Relaxed structures: AgIn2 with Cu on 2 of 8 Ag sites and Ga on 3 of 16 In sites

The cell and atoms relaxed within their starting symmetry. The learned potential PET-MAD chose the sites of any additives.

The crystal (Ag6Cu2Ga3In13), relaxed in r2SCAN:
24
Lattice="8.703 -0.0121 -0.0071 -3.494 8.0177 0.0184 -3.4833 -3.4142 7.2008" pbc="T T T"
Ga 4.423 5.894 0.548
Cu 7.871 0.474 0.846
Ag 1.772 4.56 0.883
In 1.839 7.435 1.128
In 1.721 -0.155 1.755
In 3.45 2.328 1.761
In 0.199 2.647 2.515
Ag -2.535 1.745 2.71
In -2.882 4.65 2.709
Ag -0.045 5.618 2.718
In -0.926 -0.471 3.567
In 2.565 5.051 3.745
In 4.305 -0.007 4.24
Ag 1.704 -1.312 4.514
Ag 4.244 2.857 4.519
Ga 1.556 2.098 4.96
In -1.627 2.433 5.397
Ga 0.105 4.708 5.566
In -0.054 -2.918 6.168
Ag 0.145 0.173 6.269
Cu 2.518 4.016 6.361
In -2.689 -1.16 6.524
In 2.787 -0.837 7.138
In -4.519 1.844 7.196
